Relaxed surfaces of VIn3O6 (Ia-3)

Miller indices refer to the conventional cell with roughly a = 10.0 Å. A slab's termination, or an adsorbate's site, needn't be the most stable one. Unless it was free, the lattice is the bulk crystal's, which may come from another functional.

A (111) slab with H2O added as an adsorbate (H2In48O97V16), relaxed in r2SCAN+U with the first 46 atoms held:
163
Lattice="14.1199 0 0 7.06 12.2282 0 0 0 25.2238" pbc="T T F"
O 5.163 5.235 6.047
O 16.066 5.15 6.057
O 17.602 7.974 6.052
O 3.753 2.098 6.345
O 14.057 7.937 6.326
O 6.904 8.331 6.339
O 10.799 8.134 6.465
O 8.694 11.049 6.464
O 12.264 11.409 6.478
O 6.778 1.884 6.604
O 12.35 5.427 6.603
O 19.691 11.059 6.596
In 3.321 0.103 6.795
In 8.846 8.959 6.788
In 12.542 9.302 6.79
V 17.649 6.123 6.888
In 15.893 8.806 6.95
In 2.082 3.259 6.964
In 6.732 6.3 6.952
In 5.288 3.364 7.08
In 14.378 5.98 7.083
In 19.161 9.026 7.08
V 6.924 0.038 7.176
V 10.681 6.221 7.175
V 7.091 12.11 7.17
In 8.498 2.859 7.337
In 12.334 3.449 7.334
In 17.983 12.059 7.331
O 9.031 0.733 7.403
O 12.495 1.359 7.396
O 10.225 4.047 7.404
O 1.462 1.244 7.508
O 8.784 6.776 7.504
O 14.462 10.354 7.494
O 14.379 3.87 7.939
O 7.11 4.421 7.946
O 17.33 10.074 7.935
O 3.583 4.337 8.063
O 16.076 6.978 8.06
O 5.054 7.053 8.052
O 12.169 9.24 8.894
O 9.032 9.341 8.894
O 10.606 11.998 8.907
O 6.818 0.239 9.092
O 10.906 6.205 9.095
O 6.959 11.915 9.08
O 5.553 2.82 9.449
O 13.789 6.023 9.404
O 19.489 9.529 9.416
O 10.902 0.005 9.462
O 8.656 2.78 9.474
O 12.182 3.347 9.471
In 8.881 0.713 9.735
In 1.773 0.764 9.698
In 12.589 1.232 9.717
In 10.279 4.183 9.734
In 9.024 7.268 9.663
In 13.893 10.308 9.696
V 7.019 4.063 9.941
V 14.123 4.126 9.92
V 10.585 10.201 9.876
V 17.684 10.175 9.925
In 3.813 3.98 10.124
In 15.643 6.956 10.126
In 12.396 7.424 10.089
In 5.262 7.451 10.109
In 7.292 10.034 10.113
In 5.042 0.895 10.156
O 14.439 2.137 10.396
O 16.007 4.826 10.421
O 8.596 5.331 10.447
O 5.483 5.37 10.437
O 17.354 8.179 10.434
O 15.8 10.901 10.428
O 7.345 7.951 10.718
O 3.209 1.911 10.764
O 10.548 8.375 10.835
O 14.163 8.515 10.788
O 12.18 11.047 10.926
O 9 11.132 10.894
O 12.183 1.062 11.792
O 8.981 1.162 11.841
O 10.584 3.848 11.837
O 13.84 4.286 11.923
O 7.004 3.749 11.967
O 17.966 10.322 11.951
O 12.568 6.912 12.238
O 5.378 1.317 12.304
O 3.842 4.062 12.311
O 15.662 6.899 12.328
O 5.227 7.489 12.331
O 6.758 10.075 12.286
In 13.893 2.183 12.557
In 8.806 4.822 12.629
In 15.926 4.803 12.618
In 5.545 5.302 12.615
In 17.343 8.274 12.612
In 16.13 11.334 12.595
V 10.596 2.02 12.824
V 3.491 2.075 12.796
V 7.042 8.121 12.815
In 10.813 7.976 12.859
V 14.108 8.162 12.852
In 7.278 1.929 13.038
In 12.14 4.924 12.973
In 8.581 11.012 12.988
In 12.279 11.478 13.042
In 19.407 11.464 13.01
O 3.204 0.007 13.239
O 1.677 2.719 13.266
O 7.443 6.251 13.34
O 15.594 9.43 13.29
O 9.015 8.879 13.375
O 12.284 9.373 13.481
O 14.198 0.327 13.594
O 14.344 11.982 13.632
O 10.33 6.036 13.677
O 10.559 0.235 13.798
O 12.162 2.814 13.775
O 9.015 2.999 13.836
O 16.124 5.185 14.674
O 5.134 5.293 14.658
O 17.583 7.923 14.656
O 3.844 2.207 14.77
O 14.035 7.843 14.789
O 6.779 8.387 14.867
O 12.517 5.286 15.022
O 6.721 1.902 15.231
O 8.566 10.986 15.246
O 19.694 11.008 15.189
O 12.173 11.583 15.31
In 3.192 0.218 15.361
V 14.079 0.156 15.512
In 8.747 8.915 15.52
V 14.225 12.2 15.546
V 10.611 5.902 15.64
In 6.862 6.302 15.639
In 15.855 8.893 15.644
In 12.58 9.341 15.616
In 2.037 3.245 15.678
In 5.312 3.466 15.76
In 14.421 5.949 15.78
V 17.658 6.137 15.837
In 19.067 8.989 15.779
In 8.659 2.929 15.93
In 12.432 3.244 15.88
In 17.855 12.142 15.914
O 1.487 1.21 16.113
O 8.93 6.92 16.071
O 8.923 0.84 16.248
O 14.354 10.358 16.157
O 12.493 1.181 16.257
O 10.466 4.073 16.27
O 7.178 4.334 16.371
O 11.738 7.343 16.42
O 17.401 10.153 16.381
O 14.319 3.924 16.478
O 10.577 9.536 16.612
O 3.616 4.281 16.682
O 16.011 7.016 16.658
O 5.104 7.082 16.668
H 11.16 7.774 17.068
H 10.436 10.342 17.118

A (111) slab with H2O added as an adsorbate (H2In48O97V16), relaxed in r2SCAN+U with the first 46 atoms held:
163
Lattice="14.1199 0 0 7.06 12.2282 0 0 0 25.2238" pbc="T T F"
O 5.163 5.235 6.047
O 16.066 5.15 6.057
O 17.602 7.974 6.052
O 3.753 2.098 6.345
O 14.057 7.937 6.326
O 6.904 8.331 6.339
O 10.799 8.134 6.465
O 8.694 11.049 6.464
O 12.264 11.409 6.478
O 6.778 1.884 6.604
O 12.35 5.427 6.603
O 19.691 11.059 6.596
In 3.321 0.103 6.795
In 8.846 8.959 6.788
In 12.542 9.302 6.79
V 17.649 6.123 6.888
In 15.893 8.806 6.95
In 2.082 3.259 6.964
In 6.732 6.3 6.952
In 5.288 3.364 7.08
In 14.378 5.98 7.083
In 19.161 9.026 7.08
V 6.924 0.038 7.176
V 10.681 6.221 7.175
V 7.091 12.11 7.17
In 8.498 2.859 7.337
In 12.334 3.449 7.334
In 17.983 12.059 7.331
O 9.031 0.733 7.403
O 12.495 1.359 7.396
O 10.225 4.047 7.404
O 1.462 1.244 7.508
O 8.784 6.776 7.504
O 14.462 10.354 7.494
O 14.379 3.87 7.939
O 7.11 4.421 7.946
O 17.33 10.074 7.935
O 3.583 4.337 8.063
O 16.076 6.978 8.06
O 5.054 7.053 8.052
O 12.169 9.24 8.894
O 9.032 9.341 8.894
O 10.606 11.998 8.907
O 6.818 0.239 9.092
O 10.906 6.205 9.095
O 6.959 11.915 9.08
O 5.552 2.823 9.437
O 13.781 6.02 9.423
O 19.487 9.528 9.406
O 10.907 0.008 9.468
O 8.66 2.779 9.475
O 12.183 3.343 9.471
In 8.88 0.709 9.731
In 1.768 0.761 9.698
In 12.589 1.234 9.727
In 10.283 4.185 9.739
In 9.047 7.279 9.685
In 13.889 10.305 9.688
V 7.026 4.065 9.936
V 14.113 4.125 9.929
V 10.589 10.194 9.885
V 17.685 10.172 9.922
In 5.034 0.903 10.121
In 3.813 3.975 10.12
In 15.653 6.943 10.117
In 5.26 7.445 10.101
In 12.384 7.422 10.124
In 7.289 10.031 10.106
O 14.43 2.131 10.421
O 16.002 4.809 10.414
O 8.595 5.331 10.443
O 5.481 5.36 10.433
O 17.355 8.181 10.423
O 15.797 10.895 10.422
O 7.335 7.946 10.697
O 3.203 1.91 10.763
O 14.181 8.502 10.775
O 10.576 8.381 10.885
O 8.993 11.136 10.888
O 12.176 11.077 10.874
O 8.991 1.144 11.835
O 12.163 1.098 11.827
O 10.605 3.855 11.841
O 17.969 10.321 11.945
O 7.015 3.74 11.965
O 13.835 4.293 11.954
O 5.378 1.334 12.286
O 3.838 4.042 12.307
O 12.584 6.903 12.287
O 15.7 6.884 12.311
O 5.218 7.467 12.316
O 6.729 10.084 12.268
In 13.884 2.196 12.588
In 8.813 4.825 12.622
In 15.926 4.793 12.605
In 5.541 5.284 12.607
In 17.363 8.265 12.605
In 16.135 11.328 12.591
V 10.588 2.032 12.829
V 3.49 2.058 12.787
V 7.04 8.107 12.784
V 14.151 8.17 12.792
In 7.29 1.922 13.024
In 12.126 4.952 13.033
In 10.876 8.031 12.986
In 8.576 10.991 12.973
In 12.29 11.518 12.978
In 19.401 11.462 13.015
O 8.945 8.855 13.238
O 12.497 9.448 13.244
O 10.263 12.216 13.237
O 1.677 2.707 13.287
O 7.418 6.229 13.335
O 15.626 9.417 13.299
O 14.208 0.308 13.614
O 14.345 11.988 13.622
O 10.283 6.026 13.663
O 10.557 0.222 13.81
O 12.173 2.895 13.812
O 9.037 2.972 13.828
O 5.105 5.249 14.649
O 16.123 5.169 14.663
O 17.599 7.893 14.654
O 3.847 2.155 14.771
O 14.061 7.815 14.781
O 6.782 8.34 14.845
O 6.721 1.881 15.213
O 12.413 5.439 15.183
O 19.709 10.978 15.193
O 10.94 8.211 15.318
O 8.676 10.873 15.288
O 12.142 11.499 15.313
In 3.19 0.172 15.371
In 8.812 8.788 15.384
In 12.681 9.379 15.379
V 14.08 0.112 15.528
V 14.251 12.187 15.537
In 2.022 3.2 15.634
V 10.573 6.122 15.632
In 6.805 6.252 15.629
In 15.889 8.864 15.637
In 5.291 3.424 15.761
In 14.442 5.926 15.771
V 3.529 6.102 15.831
In 19.091 8.957 15.775
In 8.643 2.906 15.929
In 12.362 3.247 15.912
In 17.856 12.113 15.917
O 1.483 1.164 16.107
O 8.835 6.822 16.13
O 14.4 10.349 16.118
O 8.907 0.798 16.24
O 12.493 1.159 16.244
O 14.286 3.892 16.389
O 10.411 3.993 16.353
O 7.138 4.291 16.387
O 17.428 10.121 16.392
O 3.583 4.24 16.667
O 5.088 7.048 16.673
O 16.012 6.992 16.668
H 10.731 5.05 17.597
O 11.044 6 17.719
H 10.345 6.452 18.204

A (111) slab with NH3 added as an adsorbate (H3In48NO96V16), relaxed in r2SCAN+U with the first 46 atoms held:
164
Lattice="14.1199 0 0 7.06 12.2282 0 0 0 25.2238" pbc="T T F"
O 5.163 5.235 6.047
O 16.066 5.15 6.057
O 17.602 7.974 6.052
O 3.753 2.098 6.345
O 14.057 7.937 6.326
O 6.904 8.331 6.339
O 10.799 8.134 6.465
O 8.694 11.049 6.464
O 12.264 11.409 6.478
O 6.778 1.884 6.604
O 12.35 5.427 6.603
O 19.691 11.059 6.596
In 3.321 0.103 6.795
In 8.846 8.959 6.788
In 12.542 9.302 6.79
V 17.649 6.123 6.888
In 15.893 8.806 6.95
In 2.082 3.259 6.964
In 6.732 6.3 6.952
In 5.288 3.364 7.08
In 14.378 5.98 7.083
In 19.161 9.026 7.08
V 6.924 0.038 7.176
V 10.681 6.221 7.175
V 7.091 12.11 7.17
In 8.498 2.859 7.337
In 12.334 3.449 7.334
In 17.983 12.059 7.331
O 9.031 0.733 7.403
O 12.495 1.359 7.396
O 10.225 4.047 7.404
O 1.462 1.244 7.508
O 8.784 6.776 7.504
O 14.462 10.354 7.494
O 14.379 3.87 7.939
O 7.11 4.421 7.946
O 17.33 10.074 7.935
O 3.583 4.337 8.063
O 16.076 6.978 8.06
O 5.054 7.053 8.052
O 12.169 9.24 8.894
O 9.032 9.341 8.894
O 10.606 11.998 8.907
O 6.818 0.239 9.092
O 10.906 6.205 9.095
O 6.959 11.915 9.08
O 5.562 2.828 9.422
O 13.785 6.018 9.43
O 19.49 9.524 9.41
O 10.909 0.008 9.468
O 8.659 2.781 9.475
O 12.187 3.345 9.47
In 8.879 0.71 9.729
In 1.766 0.764 9.697
In 12.587 1.234 9.73
In 10.283 4.186 9.733
In 9.046 7.283 9.684
In 13.886 10.309 9.689
V 7.019 4.065 9.934
V 14.117 4.122 9.928
V 10.589 10.198 9.885
V 17.689 10.171 9.921
In 5.028 0.911 10.113
In 3.814 3.961 10.114
In 15.657 6.946 10.118
In 5.262 7.436 10.108
In 12.385 7.423 10.121
In 7.288 10.032 10.116
O 14.424 2.13 10.433
O 16.014 4.808 10.43
O 8.59 5.334 10.434
O 17.361 8.181 10.425
O 15.798 10.894 10.418
O 5.461 5.351 10.464
O 3.204 1.917 10.715
O 7.335 7.944 10.705
O 14.182 8.505 10.772
O 10.578 8.385 10.884
O 8.989 11.139 10.901
O 12.168 11.08 10.879
O 8.989 1.144 11.831
O 12.149 1.109 11.834
O 10.614 3.873 11.831
O 17.97 10.323 11.943
O 7.008 3.738 11.958
O 13.844 4.296 11.954
O 5.36 1.354 12.27
O 3.844 3.984 12.329
O 12.584 6.909 12.289
O 15.703 6.891 12.306
O 5.218 7.454 12.33
O 6.724 10.083 12.281
In 13.88 2.199 12.595
In 8.802 4.822 12.595
In 15.915 4.795 12.605
In 5.536 5.271 12.648
In 17.368 8.268 12.607
In 16.133 11.332 12.585
V 10.587 2.041 12.825
V 3.489 2.082 12.798
V 7.041 8.1 12.796
V 14.154 8.182 12.787
In 7.282 1.925 13.017
In 12.134 4.961 13.022
In 10.881 8.053 12.984
In 8.569 10.999 12.987
In 12.273 11.538 12.976
In 19.394 11.462 13.023
O 3.183 0.054 13.24
O 8.942 8.857 13.238
O 12.496 9.469 13.232
O 1.669 2.691 13.339
O 7.417 6.219 13.346
O 15.63 9.423 13.299
O 14.191 0.315 13.622
O 10.269 6.036 13.626
O 14.332 11.987 13.603
O 10.546 0.22 13.814
O 12.176 2.922 13.813
O 9.047 2.977 13.803
O 16.095 5.191 14.641
O 5.11 5.203 14.692
O 17.601 7.898 14.656
O 14.052 7.831 14.768
O 3.808 2.179 14.873
O 6.791 8.327 14.864
O 6.742 1.895 15.171
O 12.395 5.469 15.208
O 19.703 10.98 15.21
O 10.939 8.205 15.295
O 8.68 10.87 15.275
O 12.124 11.516 15.299
In 3.168 0.194 15.388
In 8.824 8.771 15.391
In 12.669 9.393 15.367
V 14.059 0.128 15.541
V 10.495 6.016 15.544
V 14.254 12.209 15.515
In 1.992 3.21 15.626
In 15.881 8.878 15.629
In 6.797 6.236 15.66
In 14.435 5.946 15.762
V 17.63 6.106 15.837
In 19.091 8.955 15.785
In 8.637 2.939 15.906
In 12.335 3.282 15.92
In 5.272 3.37 15.891
In 17.841 12.119 15.919
O 14.389 10.369 16.106
O 8.902 0.827 16.248
O 1.449 1.152 16.162
O 12.465 1.184 16.241
O 10.383 4.1 16.242
O 8.852 6.802 16.156
O 14.266 3.911 16.396
O 7.143 4.295 16.442
O 17.42 10.126 16.396
O 3.495 4.329 16.682
O 15.984 7.02 16.674
O 5.081 7.054 16.694
N 5.27 2.638 18.142
H 4.468 3.199 18.425
H 5.186 1.708 18.531
H 6.107 3.076 18.512

A (111) slab with NH3 added as an adsorbate (H3In48NO96V16), relaxed in r2SCAN+U with the first 46 atoms held:
164
Lattice="14.1199 0 0 7.06 12.2282 0 0 0 25.2238" pbc="T T F"
O 5.163 5.235 6.047
O 16.066 5.15 6.057
O 17.602 7.974 6.052
O 3.753 2.098 6.345
O 14.057 7.937 6.326
O 6.904 8.331 6.339
O 10.799 8.134 6.465
O 8.694 11.049 6.464
O 12.264 11.409 6.478
O 6.778 1.884 6.604
O 12.35 5.427 6.603
O 19.691 11.059 6.596
In 3.321 0.103 6.795
In 8.846 8.959 6.788
In 12.542 9.302 6.79
V 17.649 6.123 6.888
In 15.893 8.806 6.95
In 2.082 3.259 6.964
In 6.732 6.3 6.952
In 5.288 3.364 7.08
In 14.378 5.98 7.083
In 19.161 9.026 7.08
V 6.924 0.038 7.176
V 10.681 6.221 7.175
V 7.091 12.11 7.17
In 8.498 2.859 7.337
In 12.334 3.449 7.334
In 17.983 12.059 7.331
O 9.031 0.733 7.403
O 12.495 1.359 7.396
O 10.225 4.047 7.404
O 1.462 1.244 7.508
O 8.784 6.776 7.504
O 14.462 10.354 7.494
O 14.379 3.87 7.939
O 7.11 4.421 7.946
O 17.33 10.074 7.935
O 3.583 4.337 8.063
O 16.076 6.978 8.06
O 5.054 7.053 8.052
O 12.169 9.24 8.894
O 9.032 9.341 8.894
O 10.606 11.998 8.907
O 6.818 0.239 9.092
O 10.906 6.205 9.095
O 6.959 11.915 9.08
O 5.562 2.828 9.421
O 13.783 6.021 9.433
O 19.49 9.528 9.41
O 10.908 0.009 9.468
O 8.659 2.78 9.474
O 12.187 3.348 9.47
In 8.878 0.708 9.728
In 1.766 0.761 9.697
In 12.587 1.236 9.727
In 10.283 4.185 9.733
In 9.048 7.283 9.687
In 13.886 10.307 9.689
V 7.021 4.064 9.93
V 14.119 4.125 9.928
V 10.588 10.197 9.888
V 17.687 10.172 9.921
In 5.028 0.91 10.112
In 3.813 3.962 10.111
In 15.655 6.946 10.12
In 5.265 7.446 10.106
In 12.38 7.425 10.131
In 7.29 10.032 10.118
O 14.424 2.132 10.428
O 16.016 4.81 10.434
O 8.593 5.332 10.435
O 5.463 5.357 10.447
O 17.359 8.182 10.424
O 15.797 10.891 10.418
O 3.204 1.919 10.709
O 7.34 7.946 10.709
O 14.181 8.505 10.777
O 10.573 8.386 10.895
O 8.991 11.136 10.903
O 12.171 11.079 10.879
O 8.977 1.139 11.829
O 12.145 1.117 11.827
O 10.61 3.853 11.832
O 17.967 10.326 11.945
O 7.005 3.739 11.955
O 13.848 4.302 11.952
O 5.366 1.353 12.264
O 3.854 3.987 12.324
O 12.579 6.916 12.297
O 15.701 6.887 12.314
O 5.222 7.47 12.326
O 6.725 10.084 12.28
In 13.881 2.205 12.588
In 8.801 4.817 12.593
In 15.923 4.793 12.613
In 5.541 5.29 12.614
In 17.365 8.268 12.604
In 16.128 11.331 12.586
V 10.584 2.039 12.825
V 3.485 2.081 12.787
V 7.058 8.11 12.809
V 14.147 8.178 12.79
In 7.28 1.92 13.014
In 12.137 4.959 13.019
In 10.861 8.049 13.009
In 8.574 10.992 12.993
In 12.272 11.534 12.975
In 19.396 11.469 13.012
O 3.189 0.063 13.222
O 12.488 9.463 13.24
O 1.672 2.695 13.333
O 7.415 6.218 13.34
O 8.935 8.854 13.285
O 15.627 9.422 13.301
O 14.187 0.325 13.602
O 10.276 6.017 13.613
O 14.329 11.988 13.613
O 10.546 0.228 13.806
O 12.182 2.919 13.813
O 9.029 2.969 13.811
O 16.114 5.18 14.659
O 5.095 5.256 14.653
O 17.594 7.893 14.655
O 14.053 7.827 14.776
O 3.808 2.182 14.856
O 6.803 8.333 14.874
O 6.71 1.889 15.194
O 12.401 5.455 15.205
O 8.665 10.921 15.229
O 19.706 10.988 15.199
O 10.922 8.209 15.327
O 12.118 11.513 15.295
In 3.165 0.201 15.372
In 12.657 9.385 15.373
V 14.069 0.138 15.518
V 10.483 5.967 15.54
In 8.814 8.804 15.497
V 14.233 12.199 15.526
In 6.801 6.244 15.633
In 15.876 8.879 15.629
In 2.006 3.21 15.655
In 5.266 3.432 15.78
In 14.438 5.942 15.761
V 17.641 6.114 15.844
In 19.089 8.962 15.752
In 8.622 2.923 15.917
In 12.349 3.274 15.917
In 17.843 12.124 15.911
O 8.848 6.726 16.128
O 14.377 10.36 16.115
O 8.896 0.817 16.238
O 1.449 1.165 16.16
O 12.47 1.182 16.242
O 10.381 4.072 16.243
O 14.277 3.916 16.41
O 7.104 4.279 16.412
O 17.421 10.129 16.382
O 3.563 4.294 16.687
O 15.997 7.013 16.673
O 5.096 7.071 16.692
N 8.527 9.022 17.826
H 8.807 8.091 18.121
H 7.557 9.14 18.1
H 9.072 9.712 18.331

A (111) slab with NH3 added as an adsorbate (H3In48NO96V16), relaxed in r2SCAN+U with the first 46 atoms held:
164
Lattice="14.1199 0 0 7.06 12.2282 0 0 0 25.2238" pbc="T T F"
O 5.163 5.235 6.047
O 16.066 5.15 6.057
O 17.602 7.974 6.052
O 3.753 2.098 6.345
O 14.057 7.937 6.326
O 6.904 8.331 6.339
O 10.799 8.134 6.465
O 8.694 11.049 6.464
O 12.264 11.409 6.478
O 6.778 1.884 6.604
O 12.35 5.427 6.603
O 19.691 11.059 6.596
In 3.321 0.103 6.795
In 8.846 8.959 6.788
In 12.542 9.302 6.79
V 17.649 6.123 6.888
In 15.893 8.806 6.95
In 2.082 3.259 6.964
In 6.732 6.3 6.952
In 5.288 3.364 7.08
In 14.378 5.98 7.083
In 19.161 9.026 7.08
V 6.924 0.038 7.176
V 10.681 6.221 7.175
V 7.091 12.11 7.17
In 8.498 2.859 7.337
In 12.334 3.449 7.334
In 17.983 12.059 7.331
O 9.031 0.733 7.403
O 12.495 1.359 7.396
O 10.225 4.047 7.404
O 1.462 1.244 7.508
O 8.784 6.776 7.504
O 14.462 10.354 7.494
O 14.379 3.87 7.939
O 7.11 4.421 7.946
O 17.33 10.074 7.935
O 3.583 4.337 8.063
O 16.076 6.978 8.06
O 5.054 7.053 8.052
O 12.169 9.24 8.894
O 9.032 9.341 8.894
O 10.606 11.998 8.907
O 6.818 0.239 9.092
O 10.906 6.205 9.095
O 6.959 11.915 9.08
O 5.552 2.822 9.439
O 13.781 6.021 9.422
O 19.488 9.528 9.406
O 10.91 0.009 9.469
O 8.658 2.777 9.473
O 12.184 3.343 9.47
In 8.88 0.708 9.728
In 1.767 0.76 9.7
In 12.59 1.236 9.727
In 10.282 4.182 9.737
In 9.047 7.278 9.686
In 13.89 10.306 9.685
V 7.027 4.065 9.937
V 14.112 4.126 9.929
V 10.588 10.191 9.889
V 17.686 10.172 9.921
In 5.032 0.903 10.121
In 3.814 3.974 10.12
In 15.654 6.944 10.116
In 5.261 7.445 10.101
In 12.384 7.424 10.122
In 7.29 10.032 10.108
O 14.431 2.13 10.424
O 16.003 4.809 10.412
O 8.594 5.33 10.44
O 5.48 5.361 10.435
O 17.356 8.182 10.423
O 15.799 10.893 10.418
O 7.335 7.946 10.699
O 3.201 1.909 10.766
O 14.186 8.506 10.77
O 10.574 8.378 10.89
O 8.992 11.135 10.894
O 12.176 11.077 10.874
O 8.985 1.137 11.83
O 12.164 1.102 11.831
O 10.606 3.834 11.828
O 17.972 10.323 11.944
O 7.016 3.743 11.965
O 13.832 4.296 11.955
O 5.373 1.331 12.288
O 3.838 4.041 12.31
O 12.596 6.909 12.275
O 15.701 6.886 12.312
O 5.217 7.468 12.317
O 6.731 10.083 12.274
In 13.882 2.2 12.591
In 8.822 4.832 12.622
In 15.925 4.793 12.6
In 5.542 5.284 12.61
In 17.364 8.267 12.603
In 16.134 11.329 12.587
V 10.586 2.032 12.823
V 3.488 2.057 12.789
V 7.039 8.105 12.788
V 14.149 8.174 12.783
In 7.287 1.919 13.015
In 12.112 4.961 13.029
In 10.871 7.991 12.994
In 8.578 10.981 12.982
In 12.285 11.512 12.977
In 19.402 11.463 13.015
O 8.952 8.844 13.246
O 12.479 9.441 13.245
O 10.26 12.214 13.241
O 1.675 2.71 13.294
O 7.415 6.231 13.341
O 15.629 9.421 13.297
O 14.212 0.307 13.62
O 14.34 11.984 13.623
O 10.289 5.993 13.65
O 10.554 0.222 13.808
O 12.177 2.905 13.819
O 9.034 2.96 13.813
O 16.133 5.168 14.66
O 5.109 5.253 14.656
O 17.601 7.897 14.656
O 3.843 2.152 14.776
O 14.074 7.828 14.772
O 6.784 8.348 14.849
O 6.72 1.883 15.206
O 12.43 5.5 15.172
O 19.706 10.987 15.199
O 10.962 8.167 15.342
O 8.687 10.853 15.302
O 12.141 11.498 15.317
In 3.187 0.166 15.374
In 8.822 8.756 15.387
In 12.681 9.38 15.371
V 14.077 0.116 15.531
V 14.251 12.195 15.534
In 2.019 3.199 15.634
In 6.821 6.258 15.637
In 15.892 8.875 15.63
In 14.462 5.938 15.743
V 10.609 6.069 15.739
In 5.289 3.423 15.759
V 3.538 6.107 15.833
In 19.094 8.962 15.776
In 8.644 2.925 15.906
In 12.35 3.263 15.903
In 17.853 12.12 15.914
O 1.481 1.163 16.113
O 14.399 10.355 16.121
O 8.911 0.819 16.241
O 12.486 1.174 16.246
O 8.82 6.834 16.207
O 10.403 4.069 16.28
O 14.272 3.906 16.389
O 7.134 4.288 16.391
O 17.429 10.127 16.396
O 3.58 4.241 16.67
O 16.01 7.002 16.673
O 5.087 7.051 16.674
N 11.049 6.264 17.882
H 10.727 5.348 18.19
H 11.976 6.411 18.268
H 10.422 6.957 18.279

A (111) slab with NH3 added as an adsorbate (H3In48NO96V16), relaxed in r2SCAN+U with the first 46 atoms held:
164
Lattice="14.1199 0 0 7.06 12.2282 0 0 0 25.2238" pbc="T T F"
O 5.163 5.235 6.047
O 16.066 5.15 6.057
O 17.602 7.974 6.052
O 3.753 2.098 6.345
O 14.057 7.937 6.326
O 6.904 8.331 6.339
O 10.799 8.134 6.465
O 8.694 11.049 6.464
O 12.264 11.409 6.478
O 6.778 1.884 6.604
O 12.35 5.427 6.603
O 19.691 11.059 6.596
In 3.321 0.103 6.795
In 8.846 8.959 6.788
In 12.542 9.302 6.79
V 17.649 6.123 6.888
In 15.893 8.806 6.95
In 2.082 3.259 6.964
In 6.732 6.3 6.952
In 5.288 3.364 7.08
In 14.378 5.98 7.083
In 19.161 9.026 7.08
V 6.924 0.038 7.176
V 10.681 6.221 7.175
V 7.091 12.11 7.17
In 8.498 2.859 7.337
In 12.334 3.449 7.334
In 17.983 12.059 7.331
O 9.031 0.733 7.403
O 12.495 1.359 7.396
O 10.225 4.047 7.404
O 1.462 1.244 7.508
O 8.784 6.776 7.504
O 14.462 10.354 7.494
O 14.379 3.87 7.939
O 7.11 4.421 7.946
O 17.33 10.074 7.935
O 3.583 4.337 8.063
O 16.076 6.978 8.06
O 5.054 7.053 8.052
O 12.169 9.24 8.894
O 9.032 9.341 8.894
O 10.606 11.998 8.907
O 6.818 0.239 9.092
O 10.906 6.205 9.095
O 6.959 11.915 9.08
O 5.544 2.832 9.418
O 13.783 6.027 9.414
O 19.513 9.506 9.428
O 8.654 2.779 9.475
O 12.177 3.344 9.467
O 17.976 12.226 9.465
In 8.887 0.706 9.721
In 1.765 0.76 9.699
In 12.584 1.236 9.72
In 10.272 4.193 9.731
In 9.048 7.291 9.688
In 13.889 10.309 9.69
V 7.012 4.067 9.937
V 14.105 4.128 9.919
V 10.594 10.202 9.89
V 17.703 10.161 9.918
In 5.036 0.906 10.116
In 3.814 3.973 10.111
In 15.658 6.944 10.11
In 5.281 7.428 10.118
In 12.385 7.425 10.118
In 7.303 10.054 10.159
O 14.419 2.132 10.422
O 16.006 4.808 10.407
O 8.569 5.349 10.426
O 17.379 8.163 10.42
O 15.808 10.89 10.412
O 5.463 5.357 10.474
O 3.205 1.898 10.746
O 7.364 7.966 10.786
O 14.192 8.503 10.767
O 10.577 8.384 10.88
O 12.166 11.064 10.871
O 9.016 11.157 10.921
O 9.038 1.142 11.819
O 12.123 1.114 11.825
O 10.593 3.916 11.82
O 7 3.722 11.942
O 13.807 4.322 11.921
O 17.99 10.308 11.93
O 5.408 1.325 12.235
O 3.807 4.01 12.315
O 12.582 6.922 12.285
O 15.707 6.89 12.305
O 6.751 10.15 12.3
O 5.231 7.419 12.376
In 13.838 2.216 12.568
In 8.783 4.827 12.597
In 15.896 4.805 12.583
In 17.38 8.267 12.591
In 16.163 11.322 12.575
In 5.51 5.233 12.692
V 10.58 2.049 12.821
V 3.48 2.079 12.776
V 7.035 8.115 12.823
V 14.155 8.184 12.773
In 7.301 1.907 12.983
In 12.105 4.981 13.002
In 10.874 8.072 12.979
In 8.608 11.055 13.038
In 12.271 11.542 12.974
In 19.405 11.473 13.026
O 8.936 8.886 13.235
O 12.508 9.457 13.215
O 3.21 0.108 13.303
O 15.696 2.768 13.302
O 15.642 9.411 13.293
O 7.356 6.118 13.421
O 14.189 0.351 13.629
O 10.246 6.069 13.621
O 14.375 11.968 13.567
O 10.563 0.187 13.819
O 12.137 2.945 13.8
O 9.063 2.978 13.796
O 17.626 7.948 14.644
O 3.754 2.355 14.693
O 16.146 5.201 14.655
O 5.012 5.121 14.771
O 14.068 7.83 14.769
O 6.786 8.311 14.814
O 6.766 1.862 15.116
O 12.379 5.48 15.195
O 19.738 10.99 15.235
O 12.209 11.503 15.212
O 10.937 8.208 15.301
O 8.754 10.905 15.326
In 8.829 8.806 15.399
In 12.674 9.394 15.351
V 14.099 0.14 15.536
In 1.887 3.192 15.472
V 10.478 6.041 15.531
V 14.285 12.181 15.473
In 3.337 0.331 15.573
In 6.782 6.175 15.636
In 15.9 8.918 15.606
In 14.437 5.966 15.731
V 17.644 6.197 15.773
In 19.116 8.996 15.776
In 8.628 2.922 15.902
In 5.264 3.207 15.944
In 12.309 3.302 15.908
In 17.865 12.139 15.922
O 1.455 1.207 16.1
O 8.816 6.814 16.13
O 14.403 10.354 16.114
O 8.914 0.823 16.238
O 12.476 1.216 16.235
O 10.354 4.118 16.234
O 14.257 3.955 16.383
O 17.44 10.144 16.407
O 7.075 4.227 16.459
O 16.037 7.028 16.63
O 5.071 7.068 16.654
O 3.437 4.304 16.805
N 4.481 1.454 17.202
H 5.188 0.878 17.652
H 3.276 4.376 17.751
H 3.876 1.764 17.958
